Relaxed surfaces of Sc4WZr3N8 (R-3m)

Miller indices refer to the conventional cell with roughly a = 6.3 Å, c = 15.4 Å. A slab's termination, or an adsorbate's site, needn't be the most stable one. Unless it was free, the lattice is the bulk crystal's, which may come from another functional.

A (01-12) slab (16 N, 8 Sc, 2 W and 6 Zr atoms), relaxed in RPBE with the first 16 atoms held:
32
Lattice="6.394 0 0 0 6.4356 0 0 0 21.825" pbc="T T F"
N 1.589 1.542 6.236
N 4.872 1.571 6.192
N 1.589 4.893 6.236
N 4.872 4.865 6.192
Zr 3.229 0 6.329
Sc 0.058 3.218 6.301
Sc 3.264 3.218 6.35
W 6.383 0 6.492
N 0.072 0 8.51
N 3.26 0 8.524
Sc 1.661 1.609 8.525
Zr 4.858 1.609 8.525
N 0.062 3.218 8.525
N 3.25 3.218 8.539
Sc 1.661 4.827 8.525
Zr 4.858 4.827 8.525
Sc 0.061 0 10.755
Sc 3.288 0 10.765
N 1.682 1.602 10.81
N 4.845 1.619 10.835
Zr 0.051 3.218 10.769
N 1.682 4.834 10.81
N 4.845 4.816 10.835
W 3.245 3.218 10.865
Zr 1.714 1.621 12.947
Zr 1.714 4.815 12.947
Sc 4.866 1.619 12.987
Sc 4.866 4.816 12.987
N 0.113 0 13.062
N 3.261 0 13.058
N 0.104 3.218 13.052
N 3.302 3.218 13.164

A (01-12) slab with CO added as an adsorbate (1 C, 16 N, 1 O, 8 Sc, 2 W and 6 Zr atoms), relaxed in RPBE with the first 16 atoms held:
34
Lattice="6.394 0 0 0 6.4356 0 0 0 21.825" pbc="T T F"
N 3.318 3.218 6.205
N 0.132 0 6.272
N 3.279 0 6.264
N 0.122 3.218 6.26
Zr 1.731 1.623 6.385
Sc 4.881 1.623 6.356
Zr 1.731 4.813 6.385
Sc 4.881 4.813 6.356
Sc 0.083 0 8.532
Sc 3.28 0 8.532
N 1.697 1.614 8.539
N 4.864 1.614 8.526
Zr 0.083 3.218 8.532
W 3.28 3.218 8.532
N 1.697 4.821 8.539
N 4.864 4.821 8.526
N 0.09 0 10.735
Sc 1.655 1.606 10.826
Zr 4.896 1.593 10.849
N 3.277 3.218 10.813
Sc 1.655 4.83 10.826
Zr 4.896 4.842 10.849
N 3.26 0 10.917
N 0.074 3.218 10.887
Sc 3.25 3.218 12.999
W 0.012 0 13.06
Zr 3.204 0 13.078
N 1.654 1.595 13.055
N 4.824 1.622 13.065
Sc 0.08 3.218 13.098
N 1.654 4.84 13.055
N 4.824 4.814 13.065
C 6.344 0 15.026
O 6.292 0 16.205
